Relaxed structures: Pm-3m BaZrO3(100) on F-43m GaAs(100)

2 cells of BaZrO3(100) on 2 of GaAs(100), with [01-1] along [001]; the film is strained by −4.8% and −4.8% in the plane and +2.9% along its normal. The learned potential PET-MAD placed the film on the substrate, for up to three pairs of terminations. DFT then relaxed up to 6 Å on each side of the interface, with the rest of the substrate held and the rest of the film rigid, and the same atoms of each slab alone.

The interface (16 As, 10 Ba, 16 Ga, 30 O and 10 Zr atoms), relaxed in r2SCAN+rVV10:
82
Lattice="3.9949 3.9949 0 -3.9949 3.9949 0 0 0 56" pbc="T T F"
Ga -3.994 3.994 6.825
As -0.006 2.286 6.92
As -0.003 5.702 6.919
Ga 1.994 1.995 8.427
Ga 1.993 5.991 8.426
As -2 3.992 9.875
As 1.999 3.991 9.873
Ga 0 0 11.282
Ga 0 3.995 11.282
As 0 1.998 12.694
As 0 5.992 12.694
Ga -1.998 1.998 14.107
Ga 1.998 1.998 14.107
As -1.998 3.995 15.519
As 1.997 3.995 15.519
Ga 0 0 16.932
Ga 0 3.995 16.932
As 0 1.998 18.344
As 0 5.992 18.344
Ga -1.998 1.998 19.757
Ga 1.998 1.998 19.757
As -1.998 3.995 21.169
As 1.997 3.995 21.169
Ga 0 0.009 22.59
Ga 0 3.997 22.567
As 0 2.021 23.987
As 0 5.981 23.978
Ga -2.003 2.002 25.402
Ga -1.991 5.997 25.402
As -2.271 4.006 26.848
As 2.273 4.006 26.848
Ga 0.001 3.934 27.455
O 0.001 3.794 29.337
Zr -2.044 4.023 29.84
Zr 2.046 4.023 29.84
O 0.001 0.222 30.005
O -1.809 6.014 30.024
O 1.811 6.014 30.024
Ba 0.001 2.024 31.946
O -1.871 4.024 31.965
O 1.873 4.025 31.965
Ba 0.001 6.056 31.973
O -1.614 2.048 34.145
O 1.617 2.048 34.144
Zr -1.982 4.044 34.145
Zr 1.985 4.044 34.145
O 0.001 7.691 34.084
O 0.001 4.449 34.19
Ba 0.001 2.053 36.303
O -1.996 4.05 36.303
O 1.999 4.05 36.303
Ba 0.001 6.048 36.303
O 0.001 0.055 38.461
O -1.996 2.053 38.461
O 1.999 2.053 38.461
Zr -1.996 4.05 38.461
O 0.001 4.05 38.461
Zr 1.999 4.05 38.461
Ba 0.001 2.053 40.619
O -1.996 4.05 40.619
O 1.999 4.05 40.619
Ba 0.001 6.048 40.619
O 0.001 0.055 42.776
O -1.996 2.053 42.776
O 1.999 2.053 42.776
Zr -1.996 4.05 42.776
O 0.001 4.05 42.776
Zr 1.999 4.05 42.776
Ba 0 2.051 44.911
O -1.996 4.049 44.923
O 1.999 4.049 44.923
Ba 0 6.046 44.911
O -0.004 0.041 47.103
O -2.013 2.049 47.096
O 1.982 2.049 47.096
Zr -1.999 4.048 47.116
O -0.004 4.036 47.103
Zr 1.996 4.048 47.116
Ba 0.003 2.053 49.152
O -2.001 4.047 49.219
O 1.994 4.047 49.219
Ba 0.003 6.047 49.152

The strained slab of Pm-3m BaZrO3(100) alone (10 Ba, 30 O and 10 Zr atoms), relaxed in r2SCAN+rVV10:
50
Lattice="3.9949 3.9949 0 -3.9949 3.9949 0 0 0 33.6" pbc="T T F"
O 0.004 0.152 6.881
O 0.004 3.973 6.881
Zr -1.993 4.059 7.243
Zr 2.002 4.06 7.243
O -1.915 6.057 7.466
O 1.924 6.057 7.466
Ba 0.004 2.062 9.264
O -1.993 4.059 9.333
O 2.002 4.06 9.333
Ba 0.004 6.057 9.307
O -1.6 2.062 11.508
O 1.608 2.062 11.508
Zr -1.994 4.059 11.508
Zr 2.001 4.06 11.508
O 0.004 4.45 11.493
O 0.004 7.664 11.493
Ba 0.004 2.062 13.664
O -1.994 4.06 13.664
O 2.001 4.06 13.664
Ba 0.004 6.057 13.664
O 0.004 0.065 15.822
O -1.994 2.062 15.822
O 2.001 2.062 15.822
Zr -1.994 4.06 15.822
O 0.004 4.06 15.822
Zr 2.001 4.06 15.822
Ba 0.004 2.062 17.979
O -1.994 4.06 17.979
O 2.001 4.06 17.979
Ba 0.004 6.057 17.979
O 0.004 0.065 20.137
O -1.994 2.062 20.137
O 2.001 2.062 20.137
Zr -1.994 4.06 20.137
O 0.004 4.06 20.137
Zr 2.001 4.06 20.137
Ba 0.003 2.061 22.272
O -1.993 4.059 22.284
O 2.002 4.059 22.284
Ba 0.003 6.056 22.272
O -0.001 0.051 24.464
O -2.011 2.058 24.457
O 1.984 2.058 24.457
O -0.001 4.045 24.464
Zr -1.996 4.057 24.476
Zr 1.999 4.057 24.476
Ba 0.006 2.062 26.513
Ba 0.006 6.057 26.513
O -1.998 4.056 26.579
O 1.997 4.056 26.579

The interface (16 As, 10 Ba, 16 Ga, 30 O and 10 Zr atoms), relaxed in r2SCAN+rVV10:
82
Lattice="3.9949 3.9949 0 -3.9949 3.9949 0 0 0 56" pbc="T T F"
Ga -3.994 3.994 6.668
As -0.006 2.286 6.763
As -0.003 5.702 6.762
Ga 1.994 1.995 8.27
Ga 1.993 5.991 8.269
As -2 3.992 9.718
As 1.999 3.991 9.716
Ga 0 0 11.125
Ga 0 3.995 11.125
As 0 1.998 12.538
As 0 5.992 12.538
Ga -1.998 1.998 13.95
Ga 1.998 1.998 13.95
As -1.998 3.995 15.363
As 1.997 3.995 15.363
Ga 0 0 16.775
Ga 0 3.995 16.775
As 0 1.998 18.187
As 0 5.992 18.187
Ga -1.998 1.998 19.6
Ga 1.998 1.998 19.6
As -1.998 3.995 21.012
As 1.997 3.995 21.012
Ga 0 0 22.425
Ga 0 3.995 22.42
As -0.001 2 23.831
As 0 5.989 23.831
Ga 1.997 1.997 25.241
Ga 1.997 5.992 25.244
As -2.232 3.996 26.72
As 2.232 3.993 26.719
Ga 0 3.993 27.519
O 0 3.992 29.447
Ba -1.998 5.99 29.6
Ba 1.996 5.99 29.584
O -0.004 7.979 29.775
Zr -0.001 7.985 31.748
O -0.452 2.014 31.762
O 1.977 3.537 31.801
O -1.979 4.442 31.796
O 0.451 5.965 31.766
Zr -0.001 3.99 31.855
O -0.002 3.989 33.947
Ba -1.999 5.987 34.012
Ba 1.997 5.987 34.002
O -0.001 7.985 33.996
O -0.001 1.992 36.145
O -1.999 3.989 36.145
Zr -0.001 3.989 36.145
O 1.996 3.989 36.145
O -0.001 5.987 36.145
Zr -0.001 7.984 36.145
O -0.001 3.989 38.302
Ba -1.999 5.987 38.302
Ba 1.996 5.987 38.302
O -0.001 7.984 38.302
O -0.001 1.992 40.46
O -1.999 3.989 40.46
Zr -0.001 3.989 40.46
O 1.996 3.989 40.46
O -0.001 5.987 40.46
Zr -0.001 7.984 40.46
O -0.001 3.989 42.618
Ba -1.999 5.987 42.618
Ba 1.996 5.987 42.618
O -0.001 7.984 42.618
O -0.006 1.989 44.685
O -0.005 5.984 44.685
O -2 3.976 44.844
Zr -0.001 3.989 44.764
O 1.995 3.976 44.844
Zr -0.002 7.984 44.764
O -0.001 3.987 46.931
Ba -1.997 5.987 46.944
Ba 1.998 5.987 46.944
O -0.001 7.982 46.931
O 0.003 1.99 48.785
O 0.003 5.985 48.785
Zr 0 3.987 49.011
Zr 0 7.982 49.011
O -1.996 3.985 49.352
O 1.999 3.985 49.352

The strained slab of Pm-3m BaZrO3(100) alone (10 Ba, 30 O and 10 Zr atoms), relaxed in r2SCAN+rVV10:
50
Lattice="3.9949 3.9949 0 -3.9949 3.9949 0 0 0 33.6" pbc="T T F"
O -0.001 3.99 6.981
Ba -2.001 5.986 6.967
Ba 1.994 5.987 6.967
O -0.003 7.981 6.982
O -0.478 1.991 9.083
O 1.995 3.513 9.085
Zr -0.002 3.989 9.073
O -2 4.463 9.084
O 0.474 5.986 9.086
Zr -0.003 7.983 9.073
O -0.002 3.988 11.263
Ba -1.999 5.986 11.317
Ba 1.996 5.987 11.317
O -0.002 7.984 11.263
O -0.002 1.992 13.438
O -1.999 3.989 13.438
Zr -0.002 3.989 13.438
O 1.996 3.989 13.438
O -0.002 5.987 13.438
Zr -0.002 7.984 13.438
O -0.002 3.989 15.596
Ba -1.999 5.987 15.596
Ba 1.996 5.987 15.596
O -0.002 7.984 15.596
O -0.002 1.992 17.753
O -1.999 3.989 17.753
Zr -0.002 3.989 17.753
O 1.996 3.989 17.753
O -0.002 5.987 17.753
Zr -0.002 7.984 17.753
O -0.002 3.989 19.911
Ba -1.999 5.987 19.911
Ba 1.996 5.987 19.911
O -0.002 7.984 19.911
O -0.006 1.989 21.978
O -0.006 5.984 21.978
O -2 3.976 22.138
Zr -0.002 3.989 22.057
O 1.995 3.976 22.138
Zr -0.002 7.984 22.057
O -0.002 3.988 24.224
Ba -1.997 5.987 24.237
Ba 1.998 5.987 24.237
O -0.002 7.983 24.224
O 0.002 1.99 26.078
O 0.002 5.985 26.078
Zr -0.001 3.987 26.304
Zr -0.001 7.982 26.304
O -1.997 3.985 26.645
O 1.998 3.985 26.645

The interface (16 As, 10 Ba, 16 Ga, 30 O and 10 Zr atoms), relaxed in r2SCAN+rVV10:
82
Lattice="3.9949 3.9949 0 -3.9949 3.9949 0 0 0 60.48" pbc="T T F"
As 0.002 5.972 7.443
Ga -1.498 5.989 9.229
Ga 1.494 5.989 9.235
As -1.999 3.994 10.555
As 1.998 3.991 10.556
Ga 0 0.022 11.988
Ga -0.001 3.974 11.987
As 0 1.998 13.403
As 0 5.992 13.403
Ga -1.998 1.998 14.815
Ga 1.998 1.998 14.815
As -1.998 3.995 16.228
As 1.997 3.995 16.228
Ga 0 0 17.64
Ga 0 3.995 17.64
As 0 1.998 19.053
As 0 5.992 19.053
Ga -1.998 1.998 20.465
Ga 1.998 1.998 20.465
As -1.998 3.995 21.878
As 1.997 3.995 21.878
Ga 0 0 23.29
Ga 0 3.995 23.29
As 0.001 1.991 24.719
As -0.002 5.99 24.676
Ga -1.958 5.978 26.114
Ga 1.958 5.978 26.106
As -1.997 3.973 27.534
As 1.985 3.981 27.534
Ga -0.006 0.648 28.739
Ga -0.006 3.242 28.729
As 0.041 1.922 30.795
Ba -1.972 3.851 32.743
O 0.023 1.821 32.827
Ba 2.044 3.842 32.753
O 0.038 5.826 32.871
O 2.018 2.294 34.948
O -3.507 3.839 34.939
O -0.439 3.817 34.937
Zr 0.032 5.825 34.907
Zr 0.03 1.834 35.017
O 2.036 5.36 34.966
O 0.034 1.825 37.123
O 0.027 5.817 37.143
Ba -1.969 3.819 37.168
Ba 2.03 3.82 37.173
Zr 0.03 1.816 39.308
O 0.03 3.814 39.308
O -1.967 5.811 39.308
Zr 0.03 5.811 39.308
O 2.028 5.811 39.308
O 0.03 7.809 39.308
O 0.03 1.816 41.465
Ba -1.967 3.814 41.465
Ba 2.028 3.814 41.465
O 0.03 5.811 41.465
Zr 0.03 1.816 43.623
O 0.03 3.814 43.623
O -1.967 5.811 43.623
Zr 0.03 5.811 43.623
O 2.028 5.811 43.623
O 0.03 7.809 43.623
O 0.03 1.816 45.781
Ba -1.967 3.814 45.781
Ba 2.028 3.814 45.781
O 0.03 5.811 45.781
O 0.026 3.811 47.848
O 0.026 7.806 47.848
Zr 0.03 1.816 47.927
Zr 0.03 5.811 47.927
O -1.968 5.798 48.007
O 2.026 5.798 48.007
O 0.03 1.815 50.094
Ba -1.965 3.814 50.107
Ba 2.03 3.814 50.107
O 0.03 5.81 50.094
O 0.034 3.812 51.948
O 0.034 7.807 51.948
Zr 0.031 1.814 52.173
Zr 0.031 5.809 52.173
O -1.965 5.807 52.515
O 2.03 5.807 52.515
